Relaxed structures from a DFT study of these cases:
- a 2-atom Ti cluster on α-cristobalite SiO2(101) with 4.9 single silanols per nm²
- a single Ti adatom on α-cristobalite SiO2(101) with 4.9 single silanols per nm²
- a 3-atom Ti cluster on α-cristobalite SiO2(101) with 4.9 single silanols per nm²
- a 4-atom Ti cluster on α-cristobalite SiO2(101) with 4.9 single silanols per nm²
- a 5-atom Ti cluster on α-cristobalite SiO2(101) with 4.9 single silanols per nm²
- a 6-atom Ti cluster on α-cristobalite SiO2(101) with 4.9 single silanols per nm²

They can include metastable forms and reference structures, such as a clean host or a free molecule. Learned potentials proposed many of the starting structures, and made any amorphous part.

A slab (H16O64Si32Ti4, net moment 2 μB), relaxed in PBEsol with the first 40 atoms held:
116
Lattice="12.8567 0 0 -2.0524 12.6918 0 0 0 26.8" pbc="T T F"
H 7.08 2.814 2
H 3.353 5.987 2
H -0.375 9.16 2
H 8.755 12.333 2
H 1.73 0.184 2.474
H 10.859 3.357 2.474
H 7.132 6.53 2.474
H 3.405 9.703 2.474
O 5.86 1.102 3.332
O 2.133 4.275 3.332
O 11.262 7.448 3.332
O 7.535 10.621 3.332
Si 6.589 2.542 3.355
Si 2.862 5.715 3.355
Si -0.866 8.888 3.355
Si 8.264 12.061 3.355
Si 2.254 0.294 3.843
O 9.267 0.518 3.774
Si 11.383 3.467 3.843
O 5.539 3.691 3.774
Si 7.656 6.64 3.843
O 1.812 6.864 3.774
Si 3.929 9.813 3.843
O 10.941 10.037 3.774
O 0 2.816 3.898
O 9.129 5.989 3.898
O 5.402 9.162 3.898
O 1.675 12.335 3.898
Si 5.232 0.017 4.345
O 2.383 1.84 4.29
Si 1.505 3.19 4.345
O 11.512 5.013 4.29
Si 10.634 6.363 4.345
O 7.785 8.186 4.29
Si 6.907 9.536 4.345
O 4.058 11.359 4.29
O 7.806 2.578 4.414
O 4.078 5.75 4.414
O 0.351 8.923 4.414
O 9.48 12.096 4.414
Si 1.651 8.068 4.83
Si 9.108 1.718 4.877
O 10.418 2.668 4.881
Si 5.377 4.893 4.869
O 6.689 5.844 4.88
O 2.957 9.025 4.883
Si 10.782 11.24 4.855
O -0.762 12.188 4.886
O 1.435 3.837 5.846
O 10.78 6.984 5.831
O 7.018 10.157 5.846
O 5.21 0.556 5.878
O 1.394 7.416 6.274
O 8.922 1.172 6.4
O 5.164 4.353 6.385
O 10.578 10.674 6.368
O 9.539 5.123 7.216
Si 10.217 6.59 7.29
O 5.74 8.385 7.27
Si 6.469 9.822 7.332
Si 4.768 0.349 7.423
O 0.425 1.988 7.378
Si 0.982 3.528 7.383
O 9.062 7.71 7.599
O 3.586 6.904 7.704
Si 2.09 7.522 7.719
O 2.006 11.609 7.682
O 3.717 1.509 7.821
O 5.432 10.983 7.755
Si 9.51 1.294 7.921
O 7.278 3.886 7.887
Si 5.79 4.508 7.883
O -0.156 10.141 7.902
Si -1.647 10.767 7.857
O 11.021 0.716 7.98
O -0.133 4.511 8.024
O 2.253 9.083 8.154
O 2.303 3.657 8.321
Si 5.009 7.383 8.318
O 6.073 0.466 8.374
Si 12.538 1.013 8.44
Si 8.781 4.235 8.365
O 5.917 6.04 8.404
O 11.38 6.722 8.435
O 7.676 9.778 8.447
O -1.603 12.265 8.447
O 9.565 2.816 8.468
Si 1.339 10.37 8.473
O 1.165 6.646 8.699
Si 8.966 8.85 8.736
Si 3.532 2.752 8.843
O 10.328 9.763 8.818
Si 5.219 12.172 8.845
O 8.614 0.385 8.928
O 4.862 3.675 8.924
Si -0.286 5.685 9.228
O 4.898 8.163 9.75
O 8.8 5.052 9.777
O 12.554 1.683 9.937
O 1.283 10.663 10.124
H 9.739 4.949 10.153
H 8.775 7.181 10.242
Ti -1.294 8.088 10.177
O 9.103 8.111 10.205
H 0.584 1.777 10.335
O 3.176 2.124 10.315
H 11.57 3.782 10.307
O 11.311 4.733 10.294
H 4.066 7.994 10.269
O 4.778 11.511 10.272
H 5.048 10.58 10.39
H 2.123 11.023 10.489
Ti 1.313 6.972 10.709
H 3.345 2.699 11.079
Ti 0.355 9.124 11.484
Ti -0.673 6.15 11.653

A slab (H16O64Si32Ti4, net moment 2 μB), relaxed in rev-vdW-DF2 with the first 40 atoms held:
116
Lattice="12.8567 0 0 -2.0524 12.6918 0 0 0 26.8" pbc="T T F"
H 7.08 2.814 2
H 3.353 5.987 2
H -0.375 9.16 2
H 8.755 12.333 2
H 1.73 0.184 2.474
H 10.859 3.357 2.474
H 7.132 6.53 2.474
H 3.405 9.703 2.474
O 5.86 1.102 3.332
O 2.133 4.275 3.332
O 11.262 7.448 3.332
O 7.535 10.621 3.332
Si 6.589 2.542 3.355
Si 2.862 5.715 3.355
Si -0.866 8.888 3.355
Si 8.264 12.061 3.355
Si 2.254 0.294 3.843
O 9.267 0.518 3.774
Si 11.383 3.467 3.843
O 5.539 3.691 3.774
Si 7.656 6.64 3.843
O 1.812 6.864 3.774
Si 3.929 9.813 3.843
O 10.941 10.037 3.774
O 0 2.816 3.898
O 9.129 5.989 3.898
O 5.402 9.162 3.898
O 1.675 12.335 3.898
Si 5.232 0.017 4.345
O 2.383 1.84 4.29
Si 1.505 3.19 4.345
O 11.512 5.013 4.29
Si 10.634 6.363 4.345
O 7.785 8.186 4.29
Si 6.907 9.536 4.345
O 4.058 11.359 4.29
O 7.806 2.578 4.414
O 4.078 5.75 4.414
O 0.351 8.923 4.414
O 9.48 12.096 4.414
Si 1.649 8.063 4.838
Si 9.106 1.714 4.881
O 10.418 2.67 4.892
Si 5.374 4.889 4.871
O 6.689 5.844 4.891
O 2.958 9.024 4.892
Si 10.781 11.238 4.861
O -0.761 12.189 4.895
O 1.448 3.849 5.846
O 10.759 6.985 5.84
O 7.006 10.176 5.844
O 5.229 0.591 5.868
O 1.395 7.398 6.282
O 8.914 1.136 6.394
O 5.142 4.316 6.373
O 10.574 10.65 6.367
O 9.519 5.144 7.262
Si 10.202 6.614 7.314
O 5.733 8.385 7.256
Si 6.439 9.84 7.324
Si 4.744 0.364 7.398
O 0.377 2.01 7.354
Si 0.964 3.543 7.377
O 9.048 7.738 7.635
O 1.983 11.607 7.591
O 3.595 6.876 7.722
Si 2.1 7.511 7.727
O 5.378 10.987 7.749
O 3.679 1.518 7.787
O 7.277 3.807 7.837
Si 9.517 1.255 7.912
Si 5.799 4.463 7.86
O -0.152 10.092 7.905
Si -1.633 10.755 7.851
O 11.022 0.644 7.97
O -0.146 4.55 7.994
O 2.281 9.081 8.144
O 5.96 6.008 8.343
Si 5.039 7.347 8.3
O 6.025 0.471 8.39
Si 12.54 0.993 8.415
O 9.603 2.789 8.427
O 2.267 3.648 8.352
Si 8.767 4.187 8.36
O 7.644 9.821 8.446
Si 1.358 10.374 8.428
O -1.544 12.272 8.402
O 11.367 6.754 8.463
O 1.167 6.678 8.739
Si 3.513 2.744 8.842
Si 8.94 8.9 8.754
O 10.311 9.8 8.834
Si 5.183 12.179 8.847
O 8.592 0.376 8.925
O 4.852 3.663 8.918
Si -0.299 5.693 9.232
O 8.688 4.941 9.805
O 4.973 8.104 9.752
O 12.542 1.646 9.923
O 1.313 10.695 10.076
H 9.603 4.906 10.211
O 3.186 2.083 10.311
H 11.53 3.777 10.299
O 11.269 4.725 10.274
H 4.186 7.913 10.319
Ti -1.306 8.104 10.264
O 9.05 8.208 10.252
O 4.728 11.532 10.282
H 0.556 1.707 10.358
H 8.626 7.334 10.368
H 2.15 11.066 10.436
H 5.081 10.647 10.485
Ti 1.288 6.964 10.771
H 3.436 2.596 11.094
Ti 0.358 9.173 11.526
Ti -0.717 6.09 11.688

A slab (H16O64Si32Ti4, net moment 4 μB), relaxed in PBEsol with the first 40 atoms held:
116
Lattice="12.8567 0 0 -2.0524 12.6918 0 0 0 26.8" pbc="T T F"
H 7.08 2.814 2
H 3.353 5.987 2
H -0.375 9.16 2
H 8.755 12.333 2
H 1.73 0.184 2.474
H 10.859 3.357 2.474
H 7.132 6.53 2.474
H 3.405 9.703 2.474
O 5.86 1.102 3.332
O 2.133 4.275 3.332
O 11.262 7.448 3.332
O 7.535 10.621 3.332
Si 6.589 2.542 3.355
Si 2.862 5.715 3.355
Si -0.866 8.888 3.355
Si 8.264 12.061 3.355
Si 2.254 0.294 3.843
O 9.267 0.518 3.774
Si 11.383 3.467 3.843
O 5.539 3.691 3.774
Si 7.656 6.64 3.843
O 1.812 6.864 3.774
Si 3.929 9.813 3.843
O 10.941 10.037 3.774
O 0 2.816 3.898
O 9.129 5.989 3.898
O 5.402 9.162 3.898
O 1.675 12.335 3.898
Si 5.232 0.017 4.345
O 2.383 1.84 4.29
Si 1.505 3.19 4.345
O 11.512 5.013 4.29
Si 10.634 6.363 4.345
O 7.785 8.186 4.29
Si 6.907 9.536 4.345
O 4.058 11.359 4.29
O 7.806 2.578 4.414
O 4.078 5.75 4.414
O 0.351 8.923 4.414
O 9.48 12.096 4.414
Si 9.104 1.719 4.866
O 10.416 2.671 4.883
Si 5.376 4.888 4.87
O 6.687 5.845 4.878
Si 1.658 8.066 4.858
O 2.959 9.028 4.879
Si 10.783 11.237 4.87
O -0.771 12.196 4.882
O 5.155 0.693 5.824
O 1.571 3.823 5.828
O 6.968 10.182 5.826
O 10.677 6.946 5.864
O 8.884 1.169 6.38
O 5.161 4.331 6.376
O 1.499 7.482 6.363
O 10.598 10.672 6.386
O 5.513 8.49 7.223
Si 4.564 0.517 7.333
O 0.106 2.19 7.326
Si 0.912 3.61 7.275
O 9.186 5.282 7.29
Si 10.015 6.681 7.316
Si 6.297 9.91 7.266
O 1.737 11.773 7.37
O -0.14 4.832 7.536
O 9.011 7.912 7.643
O 5.26 11.103 7.593
O 3.587 1.709 7.81
Si 9.388 1.329 7.918
Si 5.617 4.531 7.927
Si 1.984 7.75 7.892
Si 11.081 10.848 7.933
O 10.879 0.724 8.078
O 7.088 3.859 8.145
O 3.443 7.117 8.205
O 2.113 9.32 8.233
O -0.301 10.241 8.184
O 5.867 0.506 8.313
O 5.842 6.105 8.287
Si 12.412 1.105 8.402
O 9.482 2.881 8.39
Si 8.623 4.258 8.428
Si 5.006 7.483 8.403
O 7.458 9.934 8.402
O -1.672 12.413 8.357
O 2.021 3.708 8.453
O 11.145 6.663 8.498
Si 1.24 10.674 8.458
Si -0.292 5.909 8.744
Si 5.031 12.233 8.735
O 0.903 6.995 8.846
Si 8.762 9.045 8.779
O 8.405 0.481 8.896
O 4.57 3.87 8.947
O 10.039 10.04 8.891
Si 3.388 2.686 9.176
O 12.552 1.788 9.907
O 8.788 4.975 9.901
O 5.266 8.195 9.862
O 1.425 11.217 9.983
O -0.326 5.038 10.148
H 6.211 8.207 10.132
O 4.599 11.515 10.144
O 8.36 8.314 10.194
H 4.864 10.58 10.242
H 2.343 11.47 10.212
O 4.485 1.683 10.347
H 5.414 1.973 10.305
Ti 1.174 3.326 10.339
H 8.662 7.39 10.287
H 9.594 4.724 10.381
H 0.291 1.358 10.627
H 0.318 5.227 10.948
Ti 2.96 2.013 11.578
Ti 2.954 4.507 11.765
Ti 1.254 3.398 12.919

A slab (H16O64Si32Ti4, net moment 4 μB), relaxed in rev-vdW-DF2 with the first 40 atoms held:
116
Lattice="12.8567 0 0 -2.0524 12.6918 0 0 0 26.8" pbc="T T F"
H 7.08 2.814 2
H 3.353 5.987 2
H -0.375 9.16 2
H 8.755 12.333 2
H 1.73 0.184 2.474
H 10.859 3.357 2.474
H 7.132 6.53 2.474
H 3.405 9.703 2.474
O 5.86 1.102 3.332
O 2.133 4.275 3.332
O 11.262 7.448 3.332
O 7.535 10.621 3.332
Si 6.589 2.542 3.355
Si 2.862 5.715 3.355
Si -0.866 8.888 3.355
Si 8.264 12.061 3.355
Si 2.254 0.294 3.843
O 9.267 0.518 3.774
Si 11.383 3.467 3.843
O 5.539 3.691 3.774
Si 7.656 6.64 3.843
O 1.812 6.864 3.774
Si 3.929 9.813 3.843
O 10.941 10.037 3.774
O 0 2.816 3.898
O 9.129 5.989 3.898
O 5.402 9.162 3.898
O 1.675 12.335 3.898
Si 5.232 0.017 4.345
O 2.383 1.84 4.29
Si 1.505 3.19 4.345
O 11.512 5.013 4.29
Si 10.634 6.363 4.345
O 7.785 8.186 4.29
Si 6.907 9.536 4.345
O 4.058 11.359 4.29
O 7.806 2.578 4.414
O 4.078 5.75 4.414
O 0.351 8.923 4.414
O 9.48 12.096 4.414
Si 9.103 1.717 4.869
O 10.418 2.672 4.894
Si 5.373 4.883 4.876
O 6.688 5.843 4.889
Si 1.657 8.064 4.864
O 2.962 9.026 4.889
Si 10.78 11.234 4.872
O -0.768 12.195 4.894
O 5.16 0.704 5.822
O 1.586 3.834 5.829
O 6.968 10.18 5.833
O 10.677 6.958 5.863
O 8.877 1.145 6.377
O 5.136 4.297 6.369
O 1.483 7.474 6.368
O 10.574 10.651 6.38
O 5.558 8.449 7.244
Si 4.591 0.497 7.337
O 0.141 2.165 7.291
Si 0.938 3.599 7.283
O 9.203 5.274 7.294
Si 10.017 6.685 7.318
Si 6.312 9.891 7.282
O 1.806 11.725 7.367
O -0.15 4.798 7.55
O 5.254 11.065 7.626
O 9.001 7.906 7.656
O 3.579 1.654 7.84
Si 9.423 1.292 7.904
Si 5.646 4.464 7.91
Si 2.01 7.711 7.893
Si -1.746 10.813 7.912
O 10.919 0.669 8.019
O 7.124 3.775 8.054
O 3.469 7.044 8.146
O -0.267 10.177 8.09
O 5.909 0.509 8.304
O 5.886 6.04 8.276
O 2.159 9.278 8.268
O -1.614 12.382 8.338
Si 12.45 1.068 8.352
O 9.538 2.849 8.379
Si 8.644 4.211 8.398
Si 5.031 7.412 8.392
O 7.477 9.936 8.422
Si 1.26 10.629 8.437
O 2.029 3.688 8.477
O 11.162 6.682 8.489
Si -0.292 5.897 8.74
Si 8.782 9.044 8.8
Si 5.057 12.223 8.752
O 8.452 0.449 8.899
O 0.93 6.957 8.855
O 10.078 10.024 8.899
O 4.621 3.798 8.953
Si 3.416 2.639 9.212
O -0.27 1.774 9.857
O 8.776 4.932 9.877
O 5.232 8.095 9.877
O 1.327 11.192 9.967
O -0.322 5.024 10.152
H 6.157 8.107 10.197
O 8.404 8.324 10.23
O 4.633 11.549 10.187
H 2.177 11.584 10.245
H 5.468 1.843 10.335
H 4.866 10.612 10.317
O 4.525 1.601 10.389
Ti 1.244 3.343 10.427
H 8.762 7.429 10.367
H 9.293 4.447 10.537
H 0.093 1.228 10.603
H 0.196 5.347 10.953
Ti 3.051 2.046 11.676
Ti 3.058 4.555 11.803
Ti 1.351 3.451 13.011

A slab (H16O64Si32Ti5, net moment 4 μB), relaxed in r2SCAN+rVV10 with the first 40 atoms held:
117
Lattice="12.8567 0 0 -2.0524 12.6918 0 0 0 26.8" pbc="T T F"
H 7.08 2.814 2
H 3.353 5.987 2
H -0.375 9.16 2
H 8.755 12.333 2
H 1.73 0.184 2.474
H 10.859 3.357 2.474
H 7.132 6.53 2.474
H 3.405 9.703 2.474
O 5.86 1.102 3.332
O 2.133 4.275 3.332
O 11.262 7.448 3.332
O 7.535 10.621 3.332
Si 6.589 2.542 3.355
Si 2.862 5.715 3.355
Si -0.866 8.888 3.355
Si 8.264 12.061 3.355
Si 2.254 0.294 3.843
O 9.267 0.518 3.774
Si 11.383 3.467 3.843
O 5.539 3.691 3.774
Si 7.656 6.64 3.843
O 1.812 6.864 3.774
Si 3.929 9.813 3.843
O 10.941 10.037 3.774
O 0 2.816 3.898
O 9.129 5.989 3.898
O 5.402 9.162 3.898
O 1.675 12.335 3.898
Si 5.232 0.017 4.345
O 2.383 1.84 4.29
Si 1.505 3.19 4.345
O 11.512 5.013 4.29
Si 10.634 6.363 4.345
O 7.785 8.186 4.29
Si 6.907 9.536 4.345
O 4.058 11.359 4.29
O 7.806 2.578 4.414
O 4.078 5.75 4.414
O 0.351 8.923 4.414
O 9.48 12.096 4.414
Si 5.372 4.887 4.832
Si 1.651 8.069 4.84
Si 9.1 1.72 4.85
O 10.409 2.668 4.865
O 6.675 5.846 4.866
O 2.958 9.018 4.867
Si 10.777 11.237 4.857
O -0.772 12.186 4.866
O 5.215 0.683 5.822
O 1.611 3.794 5.837
O 10.724 6.976 5.844
O 6.921 10.161 5.833
O 8.86 1.165 6.346
O 5.135 4.228 6.277
O 1.459 7.499 6.338
O 10.573 10.662 6.357
O 9.418 5.216 7.245
Si 4.696 0.412 7.33
O 0.326 2.021 7.273
Si 1.045 3.467 7.309
Si 10.154 6.648 7.316
Si 6.418 9.899 7.337
O 1.97 11.619 7.298
O 5.718 8.446 7.418
O -0.056 4.628 7.62
Si 5.784 4.368 7.737
O 9.114 7.806 7.727
O 10.967 0.661 7.809
Si 9.493 1.302 7.83
O 7.273 3.744 7.789
Si 2.07 7.648 7.823
O 5.355 11.025 7.769
O 3.659 1.512 7.866
O 3.556 7.026 7.9
O -0.198 10.206 7.923
Si -1.701 10.791 7.865
O 5.956 5.944 8.087
O 5.968 0.436 8.329
Si 12.45 1.027 8.327
O 9.63 2.838 8.318
Si 8.741 4.185 8.289
Si 5.086 7.269 8.307
O 2.158 9.183 8.307
O 7.676 9.956 8.342
Si 1.316 10.566 8.332
O 11.335 6.612 8.443
O -1.635 12.323 8.362
O 2.183 3.582 8.461
Si -0.165 5.787 8.729
O 4.864 3.591 8.794
O 1.116 6.769 8.795
Si 8.9 9.006 8.793
Si 5.175 12.251 8.807
O 8.545 0.491 8.858
O 10.236 9.909 8.864
Si 3.402 2.581 9.133
O 8.74 4.952 9.727
H 2.347 0.398 9.805
O 12.323 1.731 9.785
O 1.303 11.224 9.829
O 5.156 7.685 9.924
O 2.14 1.333 9.984
H 0.334 1.702 10.228
O -0.038 5.087 10.22
H 6.03 8.009 10.213
O 8.437 8.377 10.223
H 2.159 11.335 10.26
O 4.871 11.596 10.266
H -0.583 4.307 10.396
H 8.034 4.779 10.366
H 8.821 7.528 10.466
Ti 2.268 4.688 10.721
Ti 4.778 3.894 10.876
H 4.992 12.156 11.036
Ti 4.251 6.309 11.411
Ti 2.97 2.219 11.592
Ti 3.309 4.428 12.972

A slab (H16O64Si32Ti5, net moment 4 μB), relaxed in r2SCAN+rVV10 with the first 40 atoms held:
117
Lattice="12.8567 0 0 -2.0524 12.6918 0 0 0 26.8" pbc="T T F"
H 7.08 2.814 2
H 3.353 5.987 2
H -0.375 9.16 2
H 8.755 12.333 2
H 1.73 0.184 2.474
H 10.859 3.357 2.474
H 7.132 6.53 2.474
H 3.405 9.703 2.474
O 5.86 1.102 3.332
O 2.133 4.275 3.332
O 11.262 7.448 3.332
O 7.535 10.621 3.332
Si 6.589 2.542 3.355
Si 2.862 5.715 3.355
Si -0.866 8.888 3.355
Si 8.264 12.061 3.355
Si 2.254 0.294 3.843
O 9.267 0.518 3.774
Si 11.383 3.467 3.843
O 5.539 3.691 3.774
Si 7.656 6.64 3.843
O 1.812 6.864 3.774
Si 3.929 9.813 3.843
O 10.941 10.037 3.774
O 0 2.816 3.898
O 9.129 5.989 3.898
O 5.402 9.162 3.898
O 1.675 12.335 3.898
Si 5.232 0.017 4.345
O 2.383 1.84 4.29
Si 1.505 3.19 4.345
O 11.512 5.013 4.29
Si 10.634 6.363 4.345
O 7.785 8.186 4.29
Si 6.907 9.536 4.345
O 4.058 11.359 4.29
O 7.806 2.578 4.414
O 4.078 5.75 4.414
O 0.351 8.923 4.414
O 9.48 12.096 4.414
Si 9.105 1.723 4.842
Si 1.646 8.066 4.849
Si 10.775 11.234 4.835
O 10.412 2.672 4.869
Si 5.373 4.891 4.854
O 6.682 5.838 4.868
O 2.954 9.016 4.865
O -0.778 12.193 4.866
O 5.328 0.638 5.839
O 1.525 3.816 5.832
O 10.61 7.008 5.833
O 7.02 10.145 5.834
O 8.906 1.156 6.342
O 5.144 4.311 6.347
O 1.413 7.5 6.34
O 10.555 10.584 6.288
O 1.971 11.568 7.235
Si 4.763 0.306 7.311
Si 1.043 3.564 7.346
O 5.774 8.341 7.26
Si 6.464 9.799 7.306
O 0.343 2.112 7.44
O 9.437 5.294 7.391
Si 10.127 6.772 7.363
O 5.336 10.936 7.621
O 3.721 1.456 7.733
Si -1.648 10.732 7.747
Si 9.527 1.284 7.824
O 7.267 3.821 7.822
Si 5.768 4.425 7.837
O -0.01 4.69 7.786
O 3.546 6.998 7.772
Si 2.067 7.63 7.815
O -0.161 10.1 7.798
O 11.025 0.691 7.866
O 9.098 7.885 7.884
O -1.482 12.307 8.106
Si 12.546 0.936 8.313
O 2.315 3.623 8.335
Si 8.75 4.198 8.341
O 5.85 5.953 8.347
O 11.422 6.819 8.328
Si 5.026 7.35 8.309
O 2.204 9.172 8.291
Si 1.321 10.52 8.275
O 5.954 0.264 8.428
O 9.581 2.808 8.356
O 7.599 9.933 8.457
Si 5.239 12.104 8.72
O 8.594 0.37 8.788
Si 3.523 2.659 8.798
Si -0.2 5.915 8.827
O 10.29 9.969 8.816
O 4.874 3.545 8.863
O 1.136 6.828 8.857
Si 8.832 8.958 9.145
O 1.357 11.287 9.716
O 8.702 4.872 9.831
H 7.783 6.764 9.826
O 4.893 8.056 9.766
O 12.566 1.36 9.928
O 7.56 7.695 9.999
H 0.546 1.753 10.236
O 3.073 2.035 10.232
H 5.764 8.033 10.207
O 5.345 11.414 10.217
O -0.483 5.271 10.285
H 3.387 1.146 10.43
H 4.822 10.617 10.38
H 0.898 10.903 10.47
H 8.584 4.292 10.587
Ti 7.652 11.069 10.712
H -0.906 5.83 10.941
Ti 10.162 10.311 10.893
Ti 11.629 0.018 11.422
Ti 8.383 8.599 11.602
Ti 8.672 10.817 12.975

A slab (H16O64Si32Ti5, net moment 4 μB), relaxed in r2SCAN+rVV10 with the first 40 atoms held:
117
Lattice="12.8567 0 0 -2.0524 12.6918 0 0 0 26.8" pbc="T T F"
H 7.08 2.814 2
H 3.353 5.987 2
H -0.375 9.16 2
H 8.755 12.333 2
H 1.73 0.184 2.474
H 10.859 3.357 2.474
H 7.132 6.53 2.474
H 3.405 9.703 2.474
O 5.86 1.102 3.332
O 2.133 4.275 3.332
O 11.262 7.448 3.332
O 7.535 10.621 3.332
Si 6.589 2.542 3.355
Si 2.862 5.715 3.355
Si -0.866 8.888 3.355
Si 8.264 12.061 3.355
Si 2.254 0.294 3.843
O 9.267 0.518 3.774
Si 11.383 3.467 3.843
O 5.539 3.691 3.774
Si 7.656 6.64 3.843
O 1.812 6.864 3.774
Si 3.929 9.813 3.843
O 10.941 10.037 3.774
O 0 2.816 3.898
O 9.129 5.989 3.898
O 5.402 9.162 3.898
O 1.675 12.335 3.898
Si 5.232 0.017 4.345
O 2.383 1.84 4.29
Si 1.505 3.19 4.345
O 11.512 5.013 4.29
Si 10.634 6.363 4.345
O 7.785 8.186 4.29
Si 6.907 9.536 4.345
O 4.058 11.359 4.29
O 7.806 2.578 4.414
O 4.078 5.75 4.414
O 0.351 8.923 4.414
O 9.48 12.096 4.414
Si 5.379 4.897 4.848
Si 1.65 8.066 4.82
Si 10.782 11.241 4.848
Si 9.106 1.723 4.858
O 10.413 2.667 4.864
O 6.682 5.845 4.863
O 2.947 9.028 4.861
O -0.769 12.192 4.861
O 1.465 3.823 5.84
O 10.677 7 5.807
O 7.023 10.132 5.845
O 5.223 0.547 5.878
O 1.467 7.388 6.263
O 10.613 10.682 6.346
O 8.897 1.212 6.384
O 5.193 4.34 6.356
O 9.455 5.204 7.348
Si 10.136 6.684 7.282
Si 4.777 0.305 7.407
O 0.316 2.055 7.388
Si 0.991 3.55 7.365
O 5.759 8.429 7.38
Si 6.583 9.838 7.371
O 1.993 11.562 7.622
O 9.012 7.763 7.665
Si 1.65 7.961 7.748
O 5.508 10.993 7.766
O 3.763 1.469 7.855
Si 9.121 1.695 7.919
Si 5.373 4.874 7.875
O 0.691 9.27 7.891
Si 10.755 11.099 7.901
O -0.032 4.627 7.969
O 3.167 8.489 7.998
O 4.508 6.222 8.107
O 10.662 2.012 8.237
O 6.903 5.238 8.223
O 11.454 6.777 8.245
O 9.933 12.467 8.179
O 8.29 3.039 8.257
O 2.304 3.582 8.308
Si 4.597 7.814 8.311
O -0.569 11.496 8.308
O 6.064 0.359 8.378
Si 12.127 1.367 8.418
Si 8.382 4.644 8.43
O 7.777 9.856 8.446
Si 0.853 10.775 8.447
Si 3.554 2.729 8.835
O 1.282 6.785 8.77
O 10.311 9.815 8.773
Si 5.299 12.182 8.82
O 8.607 0.503 8.896
O 4.847 3.708 8.867
Si 8.869 8.712 9.038
Si -0.362 5.749 9.164
O 12.554 1.775 9.947
O 8.89 5.106 9.931
O 4.946 8.091 9.897
Ti 11.343 8.246 9.892
H 6.714 7.862 9.981
H 11.716 3.726 10.138
O 11.34 4.624 10.097
H 9.85 4.771 10.052
O 7.685 7.891 10.079
O 1.254 10.713 10.071
H 0.623 1.669 10.192
H 4.852 9.004 10.201
O 3.256 2.119 10.317
H 2.185 10.871 10.277
O 5.021 11.454 10.262
Ti 1.181 6.913 10.771
H 3.217 2.75 11.04
Ti 9.31 7.047 11.029
H 5.281 11.923 11.057
Ti 0.115 9.204 11.46
Ti -0.995 6.197 11.581

A slab (H16O64Si32Ti5, net moment 2 μB), relaxed in r2SCAN+rVV10 with the first 40 atoms held:
117
Lattice="12.8567 0 0 -2.0524 12.6918 0 0 0 26.8" pbc="T T F"
H 7.08 2.814 2
H 3.353 5.987 2
H -0.375 9.16 2
H 8.755 12.333 2
H 1.73 0.184 2.474
H 10.859 3.357 2.474
H 7.132 6.53 2.474
H 3.405 9.703 2.474
O 5.86 1.102 3.332
O 2.133 4.275 3.332
O 11.262 7.448 3.332
O 7.535 10.621 3.332
Si 6.589 2.542 3.355
Si 2.862 5.715 3.355
Si -0.866 8.888 3.355
Si 8.264 12.061 3.355
Si 2.254 0.294 3.843
O 9.267 0.518 3.774
Si 11.383 3.467 3.843
O 5.539 3.691 3.774
Si 7.656 6.64 3.843
O 1.812 6.864 3.774
Si 3.929 9.813 3.843
O 10.941 10.037 3.774
O 0 2.816 3.898
O 9.129 5.989 3.898
O 5.402 9.162 3.898
O 1.675 12.335 3.898
Si 5.232 0.017 4.345
O 2.383 1.84 4.29
Si 1.505 3.19 4.345
O 11.512 5.013 4.29
Si 10.634 6.363 4.345
O 7.785 8.186 4.29
Si 6.907 9.536 4.345
O 4.058 11.359 4.29
O 7.806 2.578 4.414
O 4.078 5.75 4.414
O 0.351 8.923 4.414
O 9.48 12.096 4.414
Si 5.372 4.89 4.838
Si 1.647 8.069 4.836
Si 9.099 1.718 4.852
O 10.408 2.668 4.866
O 6.677 5.847 4.866
O 2.958 9.014 4.869
Si 10.779 11.238 4.852
O -0.771 12.187 4.866
O 5.219 0.676 5.823
O 1.625 3.795 5.835
O 10.719 6.974 5.844
O 6.939 10.139 5.846
O 8.868 1.143 6.343
O 5.132 4.28 6.304
O 1.407 7.498 6.326
O 10.584 10.651 6.346
O 0.37 1.99 7.248
Si 4.742 0.383 7.342
Si 1.078 3.439 7.309
O 9.439 5.193 7.256
Si 10.179 6.621 7.321
O 2.061 11.569 7.326
O 5.744 8.399 7.417
Si 6.464 9.842 7.354
O -0.043 4.576 7.637
O 7.292 3.763 7.739
O 3.569 6.97 7.729
O 11.006 0.641 7.773
Si 9.523 1.262 7.82
Si 5.797 4.369 7.764
Si 2.084 7.595 7.784
O 9.125 7.757 7.765
Si -1.648 10.78 7.834
O 5.392 10.947 7.822
O 3.692 1.456 7.897
O -0.146 10.186 7.861
O 5.949 5.928 8.228
O 6.043 0.424 8.304
Si 12.486 1.003 8.304
O 9.633 2.794 8.318
Si 8.759 4.147 8.292
Si 5.047 7.25 8.3
O 2.192 9.12 8.314
Si 1.36 10.515 8.326
O -1.584 12.306 8.34
O 11.381 6.599 8.421
O 7.718 9.884 8.369
O 2.22 3.544 8.457
Si -0.141 5.751 8.728
O 4.899 3.553 8.811
O 1.17 6.698 8.779
Si 8.981 8.975 8.815
O 10.298 9.904 8.843
Si 5.216 12.212 8.811
O 8.609 0.416 8.853
Si 3.426 2.538 9.152
H 2.336 0.394 9.801
O 12.357 1.7 9.763
O 8.751 4.734 9.803
O 1.292 11.15 9.83
O 4.956 7.756 9.889
O 2.148 1.329 9.995
H 8.435 5.627 9.978
H 4.902 8.713 10.038
H 0.379 1.683 10.192
O -0.036 5.076 10.23
O 8.726 8.266 10.252
H 2.131 11.315 10.275
O 4.875 11.568 10.274
H -0.607 4.321 10.425
Ti 2.26 4.687 10.702
Ti 4.761 3.904 10.886
H 4.759 12.187 11.002
H 8.796 8.781 11.058
Ti 4.149 6.313 11.418
Ti 3.067 2.171 11.625
Ti 3.277 4.597 12.973
